Relaxed structures: TaNb2AlB8

In TaNb2AlB8, every Nb atom was replaced by Ti, Mo or Hf. Each began in the structure of TaNb2AlB8, and the atoms and the lattice relaxed within its symmetry.

TaNb2AlB8 (P6/mmm), relaxed in AM05 (VASP):
{"group": "P6/mmm", "cell": {"a": 3.056, "c": 13.325}, "sites": [["Al", "1b", 0, 0, 0.5], ["B", "4h", "1/3", "2/3", 0.123], ["B", "4h", "1/3", "2/3", 0.3793], ["Nb", "2e", 0, 0, 0.2449], ["Ta", "1a", 0, 0, 0]]}

TaTi2AlB8 (P6/mmm), relaxed in PBEsol (our DFT code):
{"group": "P6/mmm", "cell": {"a": 3.021, "c": 13.031}, "sites": [["Al", "1b", 0, 0, 0.5], ["B", "4h", "1/3", "2/3", 0.1287], ["B", "4h", "1/3", "2/3", 0.3755], ["Ta", "1a", 0, 0, 0], ["Ti", "2e", 0, 0, 0.2473]]}

TaTi2AlB8 (P6/mmm), relaxed in AM05 (VASP):
{"group": "P6/mmm", "cell": {"a": 3.021, "c": 13.003}, "sites": [["Al", "1b", 0, 0, 0.5], ["B", "4h", "1/3", "2/3", 0.1286], ["B", "4h", "1/3", "2/3", 0.3755], ["Ta", "1a", 0, 0, 0], ["Ti", "2e", 0, 0, 0.2474]]}

TaMo2AlB8 (P6/mmm), relaxed in PBEsol (our DFT code):
{"group": "P6/mmm", "cell": {"a": 3.033, "c": 13.163}, "sites": [["Al", "1b", 0, 0, 0.5], ["B", "4h", "1/3", "2/3", 0.1252], ["B", "4h", "1/3", "2/3", 0.3788], ["Mo", "2e", 0, 0, 0.24], ["Ta", "1a", 0, 0, 0]]}

TaMo2AlB8 (P6/mmm), relaxed in AM05 (VASP):
{"group": "P6/mmm", "cell": {"a": 3.033, "c": 13.111}, "sites": [["Al", "1b", 0, 0, 0.5], ["B", "4h", "1/3", "2/3", 0.1254], ["B", "4h", "1/3", "2/3", 0.3787], ["Mo", "2e", 0, 0, 0.24], ["Ta", "1a", 0, 0, 0]]}

TaHf2AlB8 (P6/mmm), relaxed in PBEsol (our DFT code):
{"group": "P6/mmm", "cell": {"a": 3.077, "c": 13.553}, "sites": [["Al", "1b", 0, 0, 0.5], ["B", "4h", "1/3", "2/3", 0.1217], ["B", "4h", "1/3", "2/3", 0.381], ["Hf", "2e", 0, 0, 0.2472], ["Ta", "1a", 0, 0, 0]]}

TaHf2AlB8 (P6/mmm), relaxed in AM05 (VASP):
{"group": "P6/mmm", "cell": {"a": 3.076, "c": 13.506}, "sites": [["Al", "1b", 0, 0, 0.5], ["B", "4h", "1/3", "2/3", 0.1219], ["B", "4h", "1/3", "2/3", 0.3809], ["Hf", "2e", 0, 0, 0.2473], ["Ta", "1a", 0, 0, 0]]}

TaHf2AlB8 (P6/mmm), held on the lattice of TaNb2AlB8, relaxed in r2SCAN (our DFT code):
{"group": "P6/mmm", "cell": {"a": 3.055, "c": 13.443}, "sites": [["Al", "1b", 0, 0, 0.5], ["B", "4h", "1/3", "2/3", 0.1224], ["B", "4h", "1/3", "2/3", 0.383], ["Hf", "2e", 0, 0, 0.2483], ["Ta", "1a", 0, 0, 0]]}

TaHf2AlB8 (P6/mmm), held on the lattice of TaNb2AlB8, relaxed in PBEsol (our DFT code):
{"group": "P6/mmm", "cell": {"a": 3.051, "c": 13.341}, "sites": [["Al", "1b", 0, 0, 0.5], ["B", "4h", "1/3", "2/3", 0.1224], ["B", "4h", "1/3", "2/3", 0.3821], ["Hf", "2e", 0, 0, 0.2482], ["Ta", "1a", 0, 0, 0]]}

TaHf2AlB8 (P6/mmm), held on the lattice of TaNb2AlB8, relaxed in AM05 (VASP):
{"group": "P6/mmm", "cell": {"a": 3.056, "c": 13.325}, "sites": [["Al", "1b", 0, 0, 0.5], ["B", "4h", "1/3", "2/3", 0.1224], ["B", "4h", "1/3", "2/3", 0.3819], ["Hf", "2e", 0, 0, 0.2481], ["Ta", "1a", 0, 0, 0]]}
